Relaxed structures from a DFT study of these cases:
- a 2-atom Ti cluster on bare ZrN(100)
- a single Ti adatom on bare ZrN(100)
- a 3-atom Ti cluster on bare ZrN(100)
- a 4-atom Ti cluster on bare ZrN(100)
- a 5-atom Ti cluster on bare ZrN(100)
- a 6-atom Ti cluster on bare ZrN(100)

They can include metastable forms and reference structures, such as a clean host or a free molecule. Learned potentials proposed many of the starting structures, and made any amorphous part.

A slab (N52Ti4Zr52, net moment 6.3 μB), relaxed in r2SCAN+rVV10 with the first 52 atoms held:
108
Lattice="11.6696 0 0 0 11.6696 0 0 0 25.4" pbc="T T F"
N 0 0 2
Zr 2.244 0.449 2
N 4.488 0.898 2
Zr 6.732 1.346 2
N 8.977 1.795 2
Zr 11.221 2.244 2
N 1.795 2.693 2
Zr 4.04 3.142 2
N 6.284 3.591 2
Zr 8.528 4.04 2
N 10.772 4.488 2
Zr 1.346 4.937 2
N 3.591 5.386 2
Zr 5.835 5.835 2
N 8.079 6.284 2
Zr 10.323 6.732 2
N 0.898 7.181 2
Zr 3.142 7.63 2
N 5.386 8.079 2
Zr 7.63 8.528 2
N 9.874 8.977 2
Zr 0.449 9.425 2
N 2.693 9.874 2
Zr 4.937 10.323 2
N 7.181 10.772 2
Zr 9.425 11.221 2
Zr 0 0 4.289
N 2.244 0.449 4.289
Zr 4.488 0.898 4.289
N 6.732 1.346 4.289
Zr 8.977 1.795 4.289
N 11.221 2.244 4.289
Zr 1.795 2.693 4.289
N 4.04 3.142 4.289
Zr 6.284 3.591 4.289
N 8.528 4.04 4.289
Zr 10.772 4.488 4.289
N 1.346 4.937 4.289
Zr 3.591 5.386 4.289
N 5.835 5.835 4.289
Zr 8.079 6.284 4.289
N 10.323 6.732 4.289
Zr 0.898 7.181 4.289
N 3.142 7.63 4.289
Zr 5.386 8.079 4.289
N 7.63 8.528 4.289
Zr 9.874 8.977 4.289
N 0.449 9.425 4.289
Zr 2.693 9.874 4.289
N 4.937 10.323 4.289
Zr 7.181 10.772 4.289
N 9.425 11.221 4.289
N 4.488 0.898 6.526
Zr 2.243 0.45 6.639
Zr 6.734 1.345 6.639
N 8.977 1.797 6.645
Zr 11.222 2.235 6.577
N 1.79 2.693 6.617
Zr 4.041 3.143 6.639
N 6.284 3.596 6.617
Zr 8.515 4.029 6.564
N 10.769 4.485 6.61
Zr 1.358 4.925 6.564
N 3.589 5.386 6.645
Zr 5.826 5.834 6.577
N 8.075 6.287 6.61
Zr 10.323 6.732 6.562
N 0.901 7.178 6.61
Zr 3.151 7.631 6.577
N 5.387 8.079 6.645
Zr 7.619 8.54 6.564
N 9.877 8.98 6.61
Zr 0.461 9.436 6.564
N 2.693 9.869 6.617
Zr 4.936 10.322 6.639
N 7.187 10.772 6.617
Zr 9.425 11.23 6.577
N 0 11.668 6.645
Zr 4.488 0.898 8.799
Zr 10.749 4.513 8.77
Zr 8.104 6.307 8.77
Zr 0.873 7.158 8.77
Zr 9.897 8.951 8.77
N 2.222 0.443 8.852
N 6.754 1.353 8.852
Zr 9.01 1.815 8.872
N 11.191 2.268 8.895
Zr 1.719 2.741 8.885
N 4.034 3.164 8.852
Zr 6.332 3.667 8.885
N 8.544 4.073 8.875
N 1.313 4.954 8.875
Zr 3.571 5.419 8.872
N 5.859 5.865 8.895
N 10.323 6.732 8.926
N 3.118 7.6 8.895
Zr 5.406 8.046 8.872
N 7.663 8.511 8.875
N 0.432 9.392 8.875
Zr 2.645 9.797 8.885
N 4.943 10.301 8.852
Zr 7.258 10.724 8.885
N 9.455 11.197 8.895
Zr 11.636 11.65 8.872
Ti 2.512 0.496 10.814
Ti 6.465 1.299 10.814
Ti 4.088 2.874 10.814
Ti 4.889 10.59 10.814

A slab (N52Ti4Zr52, net moment 4.8 μB), relaxed in r2SCAN+rVV10 with the first 52 atoms held:
108
Lattice="11.6696 0 0 0 11.6696 0 0 0 25.4" pbc="T T F"
N 0 0 2
Zr 2.244 0.449 2
N 4.488 0.898 2
Zr 6.732 1.346 2
N 8.977 1.795 2
Zr 11.221 2.244 2
N 1.795 2.693 2
Zr 4.04 3.142 2
N 6.284 3.591 2
Zr 8.528 4.04 2
N 10.772 4.488 2
Zr 1.346 4.937 2
N 3.591 5.386 2
Zr 5.835 5.835 2
N 8.079 6.284 2
Zr 10.323 6.732 2
N 0.898 7.181 2
Zr 3.142 7.63 2
N 5.386 8.079 2
Zr 7.63 8.528 2
N 9.874 8.977 2
Zr 0.449 9.425 2
N 2.693 9.874 2
Zr 4.937 10.323 2
N 7.181 10.772 2
Zr 9.425 11.221 2
Zr 0 0 4.289
N 2.244 0.449 4.289
Zr 4.488 0.898 4.289
N 6.732 1.346 4.289
Zr 8.977 1.795 4.289
N 11.221 2.244 4.289
Zr 1.795 2.693 4.289
N 4.04 3.142 4.289
Zr 6.284 3.591 4.289
N 8.528 4.04 4.289
Zr 10.772 4.488 4.289
N 1.346 4.937 4.289
Zr 3.591 5.386 4.289
N 5.835 5.835 4.289
Zr 8.079 6.284 4.289
N 10.323 6.732 4.289
Zr 0.898 7.181 4.289
N 3.142 7.63 4.289
Zr 5.386 8.079 4.289
N 7.63 8.528 4.289
Zr 9.874 8.977 4.289
N 0.449 9.425 4.289
Zr 2.693 9.874 4.289
N 4.937 10.323 4.289
Zr 7.181 10.772 4.289
N 9.425 11.221 4.289
Zr 2.249 0.441 6.571
N 4.499 0.9 6.601
Zr 6.744 1.37 6.569
N 8.979 1.802 6.645
Zr 11.207 2.261 6.566
N 1.798 2.694 6.619
Zr 4.062 3.14 6.578
N 6.297 3.6 6.643
N 10.776 4.484 6.622
Zr 1.322 4.939 6.562
N 3.592 5.386 6.614
Zr 5.861 5.833 6.565
N 8.077 6.291 6.622
N 0.883 7.171 6.637
Zr 3.119 7.631 6.579
N 5.384 8.078 6.619
Zr 7.644 8.512 6.564
N 9.873 8.97 6.638
Zr 0.437 9.401 6.572
N 2.682 9.872 6.601
Zr 4.931 10.331 6.57
N 7.177 10.774 6.615
Zr 9.425 11.221 6.591
N 0.003 11.668 6.617
Zr 8.536 4.053 6.67
Zr 10.314 6.719 6.671
Zr 4.488 0.889 8.773
N 11.272 2.189 8.822
Zr 1.836 2.668 8.782
N 1.407 4.912 8.816
Zr 3.593 5.385 8.777
N 5.774 5.858 8.821
Zr 5.345 8.104 8.782
N 7.58 8.582 8.819
Zr 2.693 9.883 8.773
Zr 7.16 10.776 8.778
Zr 0.019 11.668 8.779
N 2.247 0.438 8.922
N 6.718 1.337 8.861
Zr 8.992 1.742 8.873
N 4.043 3.14 8.932
Zr 6.236 3.586 8.871
N 8.539 4.058 8.884
N 10.316 6.721 8.876
Zr 0.955 7.181 8.871
N 3.143 7.631 8.934
Zr 9.851 9.037 8.874
N 0.462 9.436 8.87
N 4.934 10.335 8.921
N 9.423 11.225 8.949
Zr 10.869 4.416 8.95
Zr 7.984 6.358 8.95
Ti 8.609 4.17 10.874
Ti 10.301 6.685 10.857
Ti 10.746 4.508 12.089
Ti 8.136 6.294 12.089

A slab (N52Ti4Zr52, net moment 4.8 μB), relaxed in RPBE with the first 52 atoms held:
108
Lattice="11.6696 0 0 0 11.6696 0 0 0 25.4" pbc="T T F"
N 0 0 2
Zr 2.244 0.449 2
N 4.488 0.898 2
Zr 6.732 1.346 2
N 8.977 1.795 2
Zr 11.221 2.244 2
N 1.795 2.693 2
Zr 4.04 3.142 2
N 6.284 3.591 2
Zr 8.528 4.04 2
N 10.772 4.488 2
Zr 1.346 4.937 2
N 3.591 5.386 2
Zr 5.835 5.835 2
N 8.079 6.284 2
Zr 10.323 6.732 2
N 0.898 7.181 2
Zr 3.142 7.63 2
N 5.386 8.079 2
Zr 7.63 8.528 2
N 9.874 8.977 2
Zr 0.449 9.425 2
N 2.693 9.874 2
Zr 4.937 10.323 2
N 7.181 10.772 2
Zr 9.425 11.221 2
Zr 0 0 4.289
N 2.244 0.449 4.289
Zr 4.488 0.898 4.289
N 6.732 1.346 4.289
Zr 8.977 1.795 4.289
N 11.221 2.244 4.289
Zr 1.795 2.693 4.289
N 4.04 3.142 4.289
Zr 6.284 3.591 4.289
N 8.528 4.04 4.289
Zr 10.772 4.488 4.289
N 1.346 4.937 4.289
Zr 3.591 5.386 4.289
N 5.835 5.835 4.289
Zr 8.079 6.284 4.289
N 10.323 6.732 4.289
Zr 0.898 7.181 4.289
N 3.142 7.63 4.289
Zr 5.386 8.079 4.289
N 7.63 8.528 4.289
Zr 9.874 8.977 4.289
N 0.449 9.425 4.289
Zr 2.693 9.874 4.289
N 4.937 10.323 4.289
Zr 7.181 10.772 4.289
N 9.425 11.221 4.289
N 4.488 0.898 6.556
Zr 11.224 2.239 6.616
N 1.791 2.693 6.646
N 6.284 3.595 6.646
Zr 8.514 4.031 6.602
N 10.768 4.486 6.632
Zr 1.355 4.924 6.602
Zr 5.83 5.832 6.616
N 8.077 6.288 6.632
Zr 10.323 6.732 6.597
N 0.9 7.177 6.632
Zr 3.147 7.633 6.616
Zr 7.622 8.541 6.602
N 9.879 8.979 6.632
Zr 0.462 9.434 6.602
N 2.693 9.87 6.646
N 7.186 10.772 6.646
Zr 9.422 11.226 6.616
N 11.668 -0.001 6.672
Zr 2.243 0.449 6.685
Zr 6.734 1.346 6.685
N 8.978 1.796 6.672
Zr 4.04 3.143 6.685
N 3.59 5.388 6.672
N 5.387 8.077 6.672
Zr 4.937 10.322 6.685
Zr 4.488 0.898 8.848
Zr 10.751 4.517 8.819
Zr 8.108 6.305 8.819
Zr 0.869 7.16 8.819
Zr 9.895 8.948 8.819
N 2.22 0.444 8.936
N 6.756 1.351 8.936
Zr 9.017 1.82 8.911
Zr 1.717 2.744 8.94
N 4.035 3.166 8.936
Zr 6.334 3.669 8.94
Zr 3.566 5.427 8.911
Zr 5.411 8.038 8.911
Zr 2.642 9.796 8.94
N 4.942 10.299 8.936
Zr 7.259 10.721 8.94
Zr 11.629 11.645 8.911
N 11.192 2.267 8.979
N 8.547 4.07 8.959
N 1.316 4.957 8.959
N 5.857 5.864 8.979
N 10.323 6.732 9
N 3.119 7.601 8.979
N 7.661 8.508 8.959
N 0.429 9.395 8.959
N 9.454 11.198 8.979
Ti 2.53 0.503 10.896
Ti 6.447 1.292 10.896
Ti 4.092 2.857 10.896
Ti 4.884 10.608 10.896

A slab (N52Ti4Zr52), relaxed in PBEsol with the first 52 atoms held:
108
Lattice="11.6696 0 0 0 11.6696 0 0 0 25.4" pbc="T T F"
N 0 0 2
Zr 2.244 0.449 2
N 4.488 0.898 2
Zr 6.732 1.346 2
N 8.977 1.795 2
Zr 11.221 2.244 2
N 1.795 2.693 2
Zr 4.04 3.142 2
N 6.284 3.591 2
Zr 8.528 4.04 2
N 10.772 4.488 2
Zr 1.346 4.937 2
N 3.591 5.386 2
Zr 5.835 5.835 2
N 8.079 6.284 2
Zr 10.323 6.732 2
N 0.898 7.181 2
Zr 3.142 7.63 2
N 5.386 8.079 2
Zr 7.63 8.528 2
N 9.874 8.977 2
Zr 0.449 9.425 2
N 2.693 9.874 2
Zr 4.937 10.323 2
N 7.181 10.772 2
Zr 9.425 11.221 2
Zr 0 0 4.289
N 2.244 0.449 4.289
Zr 4.488 0.898 4.289
N 6.732 1.346 4.289
Zr 8.977 1.795 4.289
N 11.221 2.244 4.289
Zr 1.795 2.693 4.289
N 4.04 3.142 4.289
Zr 6.284 3.591 4.289
N 8.528 4.04 4.289
Zr 10.772 4.488 4.289
N 1.346 4.937 4.289
Zr 3.591 5.386 4.289
N 5.835 5.835 4.289
Zr 8.079 6.284 4.289
N 10.323 6.732 4.289
Zr 0.898 7.181 4.289
N 3.142 7.63 4.289
Zr 5.386 8.079 4.289
N 7.63 8.528 4.289
Zr 9.874 8.977 4.289
N 0.449 9.425 4.289
Zr 2.693 9.874 4.289
N 4.937 10.323 4.289
Zr 7.181 10.772 4.289
N 9.425 11.221 4.289
N 4.488 0.898 6.466
Zr 1.352 4.926 6.546
Zr 10.323 6.732 6.539
Zr 7.625 8.539 6.546
N -0.001 0.001 6.604
Zr 2.254 0.452 6.619
Zr 6.723 1.343 6.619
N 8.977 1.795 6.604
Zr 11.228 2.243 6.559
N 1.788 2.695 6.59
Zr 4.038 3.152 6.594
N 6.287 3.594 6.591
Zr 8.511 4.031 6.551
N 10.767 4.489 6.577
N 3.588 5.39 6.599
Zr 5.833 5.828 6.554
N 8.081 6.286 6.578
N 0.896 7.179 6.578
Zr 3.144 7.637 6.554
N 5.389 8.075 6.599
N 9.879 8.975 6.577
Zr 0.465 9.434 6.551
N 2.69 9.871 6.591
Zr 4.938 10.313 6.594
N 7.189 10.77 6.59
Zr 9.418 11.222 6.559
Zr 4.488 0.898 8.675
Zr 10.751 4.507 8.724
Zr 8.105 6.298 8.723
Zr 0.872 7.167 8.723
Zr 9.896 8.957 8.724
Zr 9.016 1.813 8.763
Zr 1.729 2.736 8.831
N 4.032 3.169 8.802
Zr 6.324 3.655 8.831
N 1.316 4.957 8.847
Zr 3.563 5.433 8.771
Zr 5.414 8.032 8.771
N 7.66 8.508 8.847
Zr 2.653 9.81 8.831
N 4.944 10.296 8.802
Zr 7.248 10.729 8.831
Zr 11.63 11.652 8.763
N 2.237 0.449 8.908
N 6.74 1.347 8.908
N 11.2 2.253 8.882
N 8.537 4.052 8.873
N 5.855 5.861 8.861
N 10.323 6.732 8.875
N 3.121 7.603 8.861
N 0.44 9.413 8.873
N 9.446 11.211 8.881
Ti 4.083 2.929 10.729
Ti 4.894 10.535 10.729
Ti 2.921 0.583 10.821
Ti 6.056 1.212 10.82

A slab (N52Ti4Zr52, net moment 4.3 μB), relaxed in RPBE with the first 52 atoms held:
108
Lattice="11.6696 0 0 0 11.6696 0 0 0 25.4" pbc="T T F"
N 0 0 2
Zr 2.244 0.449 2
N 4.488 0.898 2
Zr 6.732 1.346 2
N 8.977 1.795 2
Zr 11.221 2.244 2
N 1.795 2.693 2
Zr 4.04 3.142 2
N 6.284 3.591 2
Zr 8.528 4.04 2
N 10.772 4.488 2
Zr 1.346 4.937 2
N 3.591 5.386 2
Zr 5.835 5.835 2
N 8.079 6.284 2
Zr 10.323 6.732 2
N 0.898 7.181 2
Zr 3.142 7.63 2
N 5.386 8.079 2
Zr 7.63 8.528 2
N 9.874 8.977 2
Zr 0.449 9.425 2
N 2.693 9.874 2
Zr 4.937 10.323 2
N 7.181 10.772 2
Zr 9.425 11.221 2
Zr 0 0 4.289
N 2.244 0.449 4.289
Zr 4.488 0.898 4.289
N 6.732 1.346 4.289
Zr 8.977 1.795 4.289
N 11.221 2.244 4.289
Zr 1.795 2.693 4.289
N 4.04 3.142 4.289
Zr 6.284 3.591 4.289
N 8.528 4.04 4.289
Zr 10.772 4.488 4.289
N 1.346 4.937 4.289
Zr 3.591 5.386 4.289
N 5.835 5.835 4.289
Zr 8.079 6.284 4.289
N 10.323 6.732 4.289
Zr 0.898 7.181 4.289
N 3.142 7.63 4.289
Zr 5.386 8.079 4.289
N 7.63 8.528 4.289
Zr 9.874 8.977 4.289
N 0.449 9.425 4.289
Zr 2.693 9.874 4.289
N 4.937 10.323 4.289
Zr 7.181 10.772 4.289
N 9.425 11.221 4.289
N 0.003 -0.001 6.64
Zr 2.248 0.441 6.607
N 4.497 0.9 6.629
Zr 6.744 1.368 6.614
Zr 11.21 2.259 6.607
N 1.799 2.693 6.643
Zr 4.059 3.141 6.615
Zr 1.324 4.938 6.604
N 3.591 5.386 6.638
Zr 5.858 5.834 6.605
Zr 3.122 7.631 6.616
N 5.382 8.079 6.643
Zr 7.642 8.514 6.607
Zr 0.438 9.404 6.615
N 2.685 9.871 6.629
Zr 4.932 10.331 6.607
N 7.179 10.773 6.639
Zr 9.425 11.22 6.628
N 8.98 1.803 6.67
N 6.296 3.6 6.67
Zr 8.537 4.053 6.722
N 10.775 4.484 6.661
N 8.077 6.289 6.662
Zr 10.315 6.72 6.722
N 0.885 7.172 6.667
N 9.871 8.969 6.668
Zr 4.491 0.89 8.827
Zr 1.835 2.668 8.831
Zr 3.592 5.386 8.825
Zr 5.346 8.104 8.831
Zr 2.691 9.883 8.828
Zr 7.16 10.778 8.829
Zr 0.02 11.666 8.829
Zr 8.994 1.739 8.921
N 11.27 2.194 8.911
Zr 6.232 3.588 8.917
N 1.404 4.912 8.907
N 5.779 5.859 8.909
Zr 0.954 7.181 8.92
N 7.58 8.579 8.908
Zr 9.852 9.037 8.923
N 2.25 0.438 8.998
N 6.72 1.339 8.961
N 4.042 3.14 9.011
N 8.539 4.056 8.966
Zr 10.867 4.417 9.014
Zr 7.983 6.355 9.014
N 10.314 6.719 8.961
N 3.142 7.632 9.013
N 0.461 9.434 8.964
N 4.932 10.334 8.997
N 9.424 11.222 9.03
Ti 8.592 4.142 10.987
Ti 10.289 6.672 10.974
Ti 10.725 4.523 12.23
Ti 8.146 6.273 12.23

A slab (N52Ti4Zr52), relaxed in PBEsol with the first 52 atoms held:
108
Lattice="11.6696 0 0 0 11.6696 0 0 0 25.4" pbc="T T F"
N 0 0 2
Zr 2.244 0.449 2
N 4.488 0.898 2
Zr 6.732 1.346 2
N 8.977 1.795 2
Zr 11.221 2.244 2
N 1.795 2.693 2
Zr 4.04 3.142 2
N 6.284 3.591 2
Zr 8.528 4.04 2
N 10.772 4.488 2
Zr 1.346 4.937 2
N 3.591 5.386 2
Zr 5.835 5.835 2
N 8.079 6.284 2
Zr 10.323 6.732 2
N 0.898 7.181 2
Zr 3.142 7.63 2
N 5.386 8.079 2
Zr 7.63 8.528 2
N 9.874 8.977 2
Zr 0.449 9.425 2
N 2.693 9.874 2
Zr 4.937 10.323 2
N 7.181 10.772 2
Zr 9.425 11.221 2
Zr 0 0 4.289
N 2.244 0.449 4.289
Zr 4.488 0.898 4.289
N 6.732 1.346 4.289
Zr 8.977 1.795 4.289
N 11.221 2.244 4.289
Zr 1.795 2.693 4.289
N 4.04 3.142 4.289
Zr 6.284 3.591 4.289
N 8.528 4.04 4.289
Zr 10.772 4.488 4.289
N 1.346 4.937 4.289
Zr 3.591 5.386 4.289
N 5.835 5.835 4.289
Zr 8.079 6.284 4.289
N 10.323 6.732 4.289
Zr 0.898 7.181 4.289
N 3.142 7.63 4.289
Zr 5.386 8.079 4.289
N 7.63 8.528 4.289
Zr 9.874 8.977 4.289
N 0.449 9.425 4.289
Zr 2.693 9.874 4.289
N 4.937 10.323 4.289
Zr 7.181 10.772 4.289
N 9.425 11.221 4.289
Zr 2.248 0.444 6.546
Zr 11.209 2.259 6.55
Zr 1.323 4.938 6.548
Zr 5.859 5.833 6.548
Zr 7.642 8.513 6.55
Zr 4.933 10.328 6.546
N 0.003 -0.001 6.584
N 4.495 0.899 6.577
Zr 6.74 1.366 6.552
N 8.978 1.801 6.6
N 1.798 2.693 6.588
Zr 4.057 3.142 6.553
N 6.294 3.599 6.599
Zr 8.536 4.052 6.629
N 10.769 4.487 6.605
N 3.591 5.386 6.581
N 8.082 6.285 6.605
Zr 10.316 6.72 6.629
N 0.887 7.173 6.599
Zr 3.125 7.63 6.553
N 5.383 8.079 6.588
N 9.873 8.971 6.599
Zr 0.441 9.406 6.552
N 2.687 9.873 6.577
N 7.178 10.773 6.584
Zr 9.425 11.221 6.561
Zr 0.017 0 8.73
Zr 4.491 0.891 8.727
Zr 1.825 2.676 8.734
Zr 3.591 5.386 8.728
Zr 5.357 8.096 8.734
Zr 2.69 9.881 8.727
Zr 7.165 10.772 8.73
N 6.717 1.336 8.845
Zr 8.994 1.73 8.8
N 11.267 2.2 8.818
Zr 6.221 3.589 8.798
N 8.537 4.055 8.825
N 1.398 4.913 8.817
N 5.784 5.859 8.817
N 10.314 6.717 8.825
Zr 0.961 7.183 8.798
N 7.584 8.572 8.818
Zr 9.857 9.043 8.8
N 0.464 9.436 8.845
N 2.249 0.439 8.874
N 4.036 3.137 8.889
Zr 10.848 4.431 8.887
Zr 8.003 6.341 8.887
N 3.146 7.635 8.889
N 4.933 10.333 8.874
N 9.425 11.221 8.904
Ti 8.5 4.007 10.806
Ti 10.351 6.766 10.805
Ti 10.571 4.614 11.928
Ti 8.279 6.157 11.928

A slab (N52Ti5Zr52, net moment 7.3 μB), relaxed in r2SCAN+rVV10 with the first 52 atoms held:
109
Lattice="11.6696 0 0 0 11.6696 0 0 0 25.4" pbc="T T F"
N 0 0 2
Zr 2.244 0.449 2
N 4.488 0.898 2
Zr 6.732 1.346 2
N 8.977 1.795 2
Zr 11.221 2.244 2
N 1.795 2.693 2
Zr 4.04 3.142 2
N 6.284 3.591 2
Zr 8.528 4.04 2
N 10.772 4.488 2
Zr 1.346 4.937 2
N 3.591 5.386 2
Zr 5.835 5.835 2
N 8.079 6.284 2
Zr 10.323 6.732 2
N 0.898 7.181 2
Zr 3.142 7.63 2
N 5.386 8.079 2
Zr 7.63 8.528 2
N 9.874 8.977 2
Zr 0.449 9.425 2
N 2.693 9.874 2
Zr 4.937 10.323 2
N 7.181 10.772 2
Zr 9.425 11.221 2
Zr 0 0 4.289
N 2.244 0.449 4.289
Zr 4.488 0.898 4.289
N 6.732 1.346 4.289
Zr 8.977 1.795 4.289
N 11.221 2.244 4.289
Zr 1.795 2.693 4.289
N 4.04 3.142 4.289
Zr 6.284 3.591 4.289
N 8.528 4.04 4.289
Zr 10.772 4.488 4.289
N 1.346 4.937 4.289
Zr 3.591 5.386 4.289
N 5.835 5.835 4.289
Zr 8.079 6.284 4.289
N 10.323 6.732 4.289
Zr 0.898 7.181 4.289
N 3.142 7.63 4.289
Zr 5.386 8.079 4.289
N 7.63 8.528 4.289
Zr 9.874 8.977 4.289
N 0.449 9.425 4.289
Zr 2.693 9.874 4.289
N 4.937 10.323 4.289
Zr 7.181 10.772 4.289
N 9.425 11.221 4.289
N 8.076 6.285 6.525
Zr 2.262 0.448 6.565
N 4.499 0.898 6.627
N 8.981 1.79 6.601
Zr 11.212 2.251 6.56
N 1.798 2.696 6.601
Zr 4.051 3.142 6.556
N 6.28 3.591 6.575
Zr 8.529 4.031 6.622
N 10.771 4.487 6.616
Zr 1.334 4.946 6.574
N 3.588 5.385 6.633
Zr 5.833 5.84 6.631
Zr 10.319 6.727 6.638
N 0.893 7.18 6.639
Zr 3.142 7.632 6.575
N 5.382 8.083 6.617
Zr 7.626 8.538 6.648
N 9.873 8.977 6.614
Zr 0.44 9.41 6.565
N 2.697 9.875 6.604
Zr 4.954 10.328 6.571
N 7.183 10.773 6.636
Zr 9.414 11.214 6.572
N 0.001 11.668 6.6
Zr 6.74 1.345 6.667
Zr 0.047 0.003 8.756
Zr 4.432 0.884 8.844
Zr 1.809 2.676 8.76
N 3.978 3.144 8.827
N 8.541 4.005 8.804
Zr 3.529 5.377 8.826
Zr 8.077 6.272 8.809
Zr 0.929 7.202 8.847
Zr 2.674 9.889 8.766
N 4.897 10.329 8.846
N 9.491 11.222 8.843
N 2.251 0.449 8.919
N 6.741 1.361 8.912
Zr 9.073 1.743 8.865
N 11.265 2.217 8.871
Zr 6.177 3.586 8.859
Zr 10.852 4.442 8.877
N 1.364 4.919 8.898
N 5.794 5.841 8.886
N 10.336 6.72 8.885
N 3.111 7.652 8.902
Zr 5.304 8.113 8.88
N 7.621 8.554 8.859
Zr 9.937 9.035 8.878
N 0.471 9.446 8.88
Zr 7.175 10.786 8.907
Ti 8.386 4.054 10.755
Ti 9.891 6.649 10.849
Ti 7.658 8.343 10.805
Ti 6.874 1.653 10.862
Ti 6.294 5.87 10.862

A slab (N52Ti5Zr52, net moment 7 μB), relaxed in r2SCAN+rVV10 with the first 52 atoms held:
109
Lattice="11.6696 0 0 0 11.6696 0 0 0 25.4" pbc="T T F"
N 0 0 2
Zr 2.244 0.449 2
N 4.488 0.898 2
Zr 6.732 1.346 2
N 8.977 1.795 2
Zr 11.221 2.244 2
N 1.795 2.693 2
Zr 4.04 3.142 2
N 6.284 3.591 2
Zr 8.528 4.04 2
N 10.772 4.488 2
Zr 1.346 4.937 2
N 3.591 5.386 2
Zr 5.835 5.835 2
N 8.079 6.284 2
Zr 10.323 6.732 2
N 0.898 7.181 2
Zr 3.142 7.63 2
N 5.386 8.079 2
Zr 7.63 8.528 2
N 9.874 8.977 2
Zr 0.449 9.425 2
N 2.693 9.874 2
Zr 4.937 10.323 2
N 7.181 10.772 2
Zr 9.425 11.221 2
Zr 0 0 4.289
N 2.244 0.449 4.289
Zr 4.488 0.898 4.289
N 6.732 1.346 4.289
Zr 8.977 1.795 4.289
N 11.221 2.244 4.289
Zr 1.795 2.693 4.289
N 4.04 3.142 4.289
Zr 6.284 3.591 4.289
N 8.528 4.04 4.289
Zr 10.772 4.488 4.289
N 1.346 4.937 4.289
Zr 3.591 5.386 4.289
N 5.835 5.835 4.289
Zr 8.079 6.284 4.289
N 10.323 6.732 4.289
Zr 0.898 7.181 4.289
N 3.142 7.63 4.289
Zr 5.386 8.079 4.289
N 7.63 8.528 4.289
Zr 9.874 8.977 4.289
N 0.449 9.425 4.289
Zr 2.693 9.874 4.289
N 4.937 10.323 4.289
Zr 7.181 10.772 4.289
N 9.425 11.221 4.289
N 2.695 9.877 6.532
N 11.668 0.004 6.579
Zr 2.249 0.452 6.634
N 4.494 0.903 6.621
Zr 6.735 1.324 6.569
N 8.977 1.787 6.637
Zr 11.225 2.229 6.553
N 1.794 2.7 6.642
Zr 4.038 3.14 6.575
N 6.283 3.588 6.612
Zr 8.527 4.02 6.565
N 10.774 4.485 6.607
Zr 1.357 4.949 6.573
N 3.591 5.388 6.645
Zr 5.817 5.848 6.561
N 8.077 6.281 6.608
Zr 10.333 6.746 6.559
N 0.895 7.18 6.624
Zr 3.135 7.634 6.643
N 5.387 8.078 6.621
Zr 7.626 8.545 6.574
N 9.868 8.972 6.604
Zr 0.441 9.426 6.627
N 7.183 10.771 6.643
Zr 4.947 10.327 6.658
Zr 9.422 11.211 6.677
N 6.737 1.382 8.85
N 11.219 2.306 8.819
Zr 6.3 3.609 8.773
Zr 10.753 4.475 8.767
Zr 8.08 6.234 8.763
N 0.417 9.416 8.812
Zr 2.68 9.874 8.815
Zr 11.663 0.109 8.869
N 2.251 0.484 8.871
Zr 4.521 0.978 8.891
Zr 8.961 1.851 8.857
Zr 1.79 2.752 8.853
N 4.061 3.173 8.907
N 8.528 4.031 8.931
N 1.326 4.918 8.905
Zr 3.612 5.358 8.866
N 5.859 5.813 8.879
N 10.298 6.688 8.876
Zr 0.852 7.103 8.891
N 3.13 7.619 8.874
Zr 5.444 8.02 8.891
N 7.633 8.465 8.851
Zr 9.829 8.88 8.88
N 4.959 10.333 8.871
Zr 7.191 10.778 8.927
N 9.439 11.209 8.929
Ti 3.073 8.001 10.843
Ti 0.471 9.582 10.765
Ti 4.726 10.298 10.819
Ti 2.256 0.057 10.852
Ti 9.759 11.074 10.875
